Relaxed crystal structures

Zr(CO3)2 (P42/nmc), relaxed in r2SCAN+rVV10:
{"group": "P4_2/nmc", "origin": 2, "cell": {"a": 4.704, "c": 10.24}, "sites": [["Zr", "2a", 0.75, 0.25, 0.75], ["C", "4d", 0.25, 0.25, 0.1357], ["O", "4d", 0.25, 0.25, 0.2656], ["O", "8g", 0.25, 0.0112, 0.0803]]}

Zr(CO3)2 (Pa-3), relaxed in r2SCAN+rVV10:
{"group": "Pa-3", "cell": {"a": 7.894}, "sites": [["Zr", "4a", 0, 0, 0], ["C", "8c", 0.317, 0.317, 0.317], ["O", "24d", 0.342, 0.4169, 0.1925]]}

Zr(CO3)2 (P21/c), relaxed in r2SCAN+rVV10:
{"group": "P2_1/n", "cell": {"a": 8.528, "b": 5.174, "c": 4.973, "beta": 90.14}, "sites": [["Zr", "2a", 0, 0, 0], ["C", "4e", 0.1579, 0.258, 0.5004], ["O", "4e", 0.1331, 0.2425, 0.2476], ["O", "4e", 0.0444, 0.2301, 0.6662], ["O", "4e", 0.2959, 0.3012, 0.5892]]}

Zr(CO3)2 (P21/c), relaxed in r2SCAN+rVV10:
{"group": "P2_1/c", "cell": {"a": 8.624, "b": 5.136, "c": 9.91, "beta": 89.95}, "sites": [["Zr", "4e", 0.2501, 0.0036, 0.1249], ["C", "4e", 0.4192, 0.2538, 0.375], ["C", "4e", 0.9192, 0.2493, 0.1239], ["O", "4e", 0.3948, 0.2198, 0.2491], ["O", "4e", 0.305, 0.2695, 0.4568], ["O", "4e", 0.5584, 0.2724, 0.4188], ["O", "4e", 0.8906, 0.2221, 0.998], ["O", "4e", 0.8075, 0.2851, 0.2065], ["O", "4e", 0.0587, 0.2402, 0.1668]]}

Zr(CO3)2 (P-1), relaxed in r2SCAN+rVV10:
{"group": "P-1", "cell": {"a": 5.054, "b": 5.036, "c": 5.253, "alpha": 97.03, "beta": 73.33, "gamma": 119.99}, "sites": [["Zr", "1a", 0, 0, 0], ["C", "2i", 0.5919, 0.3215, 0.2301], ["O", "2i", 0.3113, 0.1086, 0.2319], ["O", "2i", 0.8029, 0.254, 0.2346], ["O", "2i", 0.6609, 0.6028, 0.2246]]}

Zr(CO3)2 (Amm2), relaxed in r2SCAN+rVV10:
{"group": "Amm2", "cell": {"a": 4.736, "b": 6.276, "c": 8.235}, "sites": [["Zr", "2a", 0, 0, 0], ["C", "2a", 0, 0, 0.4044], ["C", "2b", 0.5, 0, 0.8591], ["O", "2a", 0, 0, 0.2496], ["O", "2b", 0.5, 0, 0.0201], ["O", "4c", 0.2639, 0, 0.7886], ["O", "4d", 0, 0.1747, 0.483]]}

Zr(CO3)2 (P-1), relaxed in r2SCAN+rVV10:
{"group": "P-1", "cell": {"a": 32.818, "b": 5.201, "c": 5.365, "alpha": 90.02, "beta": 94.25, "gamma": 90.42}, "sites": [["Zr", "2i", 0.0426, 0.0428, 0.1918], ["Zr", "2i", 0.0429, 0.4539, 0.6821], ["Zr", "2i", 0.114, 0.9592, 0.7532], ["Zr", "2i", 0.112, 0.5557, 0.2106], ["O", "2i", 0.0092, 0.3182, 0.3518], ["O", "2i", 0.0098, 0.1808, 0.8513], ["O", "2i", 0.0723, 0.7539, 0.4322], ["O", "2i", 0.0679, 0.7481, 0.9285], ["O", "2i", 0.0843, 0.2378, 0.4823], ["O", "2i", 0.0855, 0.2576, 0.978], ["O", "2i", 0.1422, 0.8319, 0.0683], ["C", "2i", 0.1591, 0.4004, 0.5766], ["O", "2i", 0.1441, 0.6348, 0.5933], ["O", "2i", 0.1647, 0.3303, 0.3553], ["O", "2i", 0.1617, 0.2533, 0.765], ["C", "2i", 0.2449, 0.4907, -0.1188], ["O", "2i", 0.2629, 0.3651, 0.7482], ["O", "2i", 0.2263, 0.6148, 0.0104], ["C", "2i", 0.2403, -0.017, 0.3744], ["O", "2i", 0.2588, 0.108, 0.2427], ["O", "2i", 0.222, 0.8591, 0.5076], ["C", "2i", 0.3281, -0.0094, -0.0775], ["O", "2i", 0.3477, 0.115, 0.0657], ["O", "2i", 0.3084, 0.8663, 0.7792], ["C", "2i", 0.3289, 0.4905, 0.4235], ["O", "2i", 0.3491, 0.3689, 0.5651], ["O", "2i", 0.3088, 0.612, 0.2818], ["C", "2i", 0.4143, 0.4955, -0.039], ["O", "2i", 0.4346, 0.3738, 0.8387], ["O", "2i", 0.394, 0.6172, 0.0834], ["C", "2i", 0.4142, -0.0046, 0.461], ["O", "2i", 0.4343, 0.1195, 0.3377], ["O", "2i", 0.3942, 0.8712, 0.5842], ["C", "1d", 0.5, 0, 0], ["O", "2i", 0.5201, 0.1239, 0.1412], ["C", "1h", 0.5, 0.5, 0.5], ["O", "2i", 0.5203, 0.3783, 0.6409]]}

Zr(CO3)2 (C2/c), relaxed in r2SCAN+rVV10:
{"group": "C2/c", "cell": {"a": 8.218, "b": 9.511, "c": 6.673, "beta": 101.54}, "sites": [["Zr", "4e", 0, 0.1801, 0.25], ["C", "8f", 0.193, 0.109, 0.6974], ["O", "8f", 0.0852, 0.1738, 0.563], ["O", "8f", 0.1713, 0.018, 0.2434], ["O", "8f", 0.1761, 0.3267, 0.2131]]}

Zr(CO3)2 (P31c), relaxed in r2SCAN+rVV10:
{"group": "P31c", "cell": {"a": 11.298, "c": 8.781}, "sites": [["Zr", "2b", "2/3", "1/3", 0.75], ["Zr", "6c", 0.6681, 0.8317, 0.7653], ["C", "6c", 0.7416, 0.121, 0.9146], ["O", "6c", 0.7306, 0.2261, 0.8869], ["O", "6c", 0.7006, 0.025, 0.8171], ["O", "6c", 0.7932, 0.1116, 0.0397], ["C", "6c", 0.3212, 0.9072, 0.0935], ["O", "6c", 0.3681, 0.8253, 0.1053], ["O", "6c", 0.3578, 1.0032, 0.1896], ["O", "6c", 0.2384, 0.8915, 0.9859], ["C", "2a", 0, 0, 0.772], ["O", "6c", 0.8767, 0.9017, 0.7722], ["C", "2b", "1/3", "2/3", 0.7594], ["O", "6c", 0.46, 0.7565, 0.7589]]}

Zr(CO3)2 (Pbcn), relaxed in r2SCAN+rVV10:
{"group": "Pbcn", "cell": {"a": 8.257, "b": 7.57, "c": 8.106}, "sites": [["Zr", "4c", 0, 0.1926, 0.25], ["C", "8d", 0.2763, 0.3932, 0.4404], ["O", "8d", 0.1347, 0.375, 0.3774], ["O", "8d", 0.376, 0.4982, 0.3716], ["O", "8d", 0.315, 0.3068, 0.569]]}

Zr(CO3)2 (P21/c), relaxed in r2SCAN+rVV10:
{"group": "P2_1/n", "cell": {"a": 5.597, "b": 8.189, "c": 5.021, "beta": 76.31}, "sites": [["Zr", "2a", 0, 0, 0], ["C", "4e", 0.2875, 0.1316, 0.4193], ["O", "4e", 0.2724, 0.101, 0.1756], ["O", "4e", 0.2243, 0.0243, 0.6088], ["O", "4e", 0.3688, 0.2694, 0.4762]]}

Zr(CO3)2 (Fdd2), relaxed in r2SCAN+rVV10:
{"group": "Fdd2", "cell": {"a": 14.308, "b": 21.109, "c": 5.485}, "sites": [["Zr", "16b", 0.0983, 0.165, 0], ["C", "16b", 0.0462, 0.4274, 0.752], ["C", "16b", 0.0731, 0.3051, 0.1267], ["O", "16b", 0.0196, 0.1135, 0.2542], ["O", "16b", 0.0358, 0.3414, 0.2962], ["O", "16b", 0.0342, 0.2547, 0.0577], ["O", "16b", 0.0792, 0.4476, 0.9549], ["O", "16b", 0.0795, 0.4492, 0.5538], ["O", "16b", 0.1008, 0.0765, 0.7909]]}
